Relaxed crystal structures

Rb3Sb (P63/mmc), relaxed in HSE06:
{"group": "P6_3/mmc", "cell": {"a": 6.374, "c": 11.285}, "sites": [["Rb", "2b", 0, 0, 0.25], ["Rb", "4f", "1/3", "2/3", 0.5819], ["Sb", "2c", "1/3", "2/3", 0.25]]}

Cs2AgSb (Cmcm), relaxed in HSE06:
{"group": "Cmcm", "cell": {"a": 11.686, "b": 8.574, "c": 6.907}, "sites": [["Cs", "8g", 0.168, 0.6535, 0.25], ["Ag", "4a", 0, 0, 0], ["Sb", "4c", 0, 0.2433, 0.25]]}

K3Au3Sb2 (R-3m), relaxed in HSE06:
{"group": "R-3m", "cell": {"a": 6.327, "c": 21.766}, "sites": [["K", "3b", 0, 0, 0.5], ["K", "6c", 0, 0, 0.0821], ["Au", "9e", 0.5, 0, 0], ["Sb", "6c", 0, 0, 0.2437]]}

K3Ag3Sb2 (R-3m), relaxed in HSE06:
{"group": "R-3m", "cell": {"a": 6.238, "c": 22.843}, "sites": [["K", "3b", 0, 0, 0.5], ["K", "6c", 0, 0, 0.089], ["Ag", "9e", 0.5, 0, 0], ["Sb", "6c", 0, 0, 0.244]]}

Rb3Ag3Sb2 (R-3m), relaxed in HSE06:
{"group": "R-3m", "cell": {"a": 6.481, "c": 23.096}, "sites": [["Rb", "3b", 0, 0, 0.5], ["Rb", "6c", 0, 0, 0.0886], ["Ag", "9e", 0.5, 0, 0], ["Sb", "6c", 0, 0, 0.248]]}

RbK2Ag3Sb2 (R-3m), relaxed in HSE06:
{"group": "R-3m", "cell": {"a": 6.289, "c": 22.96}, "sites": [["Rb", "3b", 0, 0, 0.5], ["K", "6c", 0, 0, 0.0887], ["Ag", "9e", 0.5, 0, 0], ["Sb", "6c", 0, 0, 0.2452]]}

CsK2Ag3Sb2 (R-3m), relaxed in HSE06:
{"group": "R-3m", "cell": {"a": 6.357, "c": 23.161}, "sites": [["Cs", "3b", 0, 0, 0.5], ["K", "6c", 0, 0, 0.0882], ["Ag", "9e", 0.5, 0, 0], ["Sb", "6c", 0, 0, 0.2469]]}

Cs3Ag3Sb2 (R-3m), relaxed in HSE06:
{"group": "R-3m", "cell": {"a": 6.78, "c": 23.342}, "sites": [["Cs", "3b", 0, 0, 0.5], ["Cs", "6c", 0, 0, 0.0882], ["Ag", "9e", 0.5, 0, 0], ["Sb", "6c", 0, 0, 0.253]]}

K3Cu3Sb2 (R-3m), relaxed in HSE06:
{"group": "R-3m", "cell": {"a": 6.073, "c": 21.913}, "sites": [["K", "3b", 0, 0, 0.5], ["K", "6c", 0, 0, 0.0866], ["Cu", "9e", 0.5, 0, 0], ["Sb", "6c", 0, 0, 0.25]]}
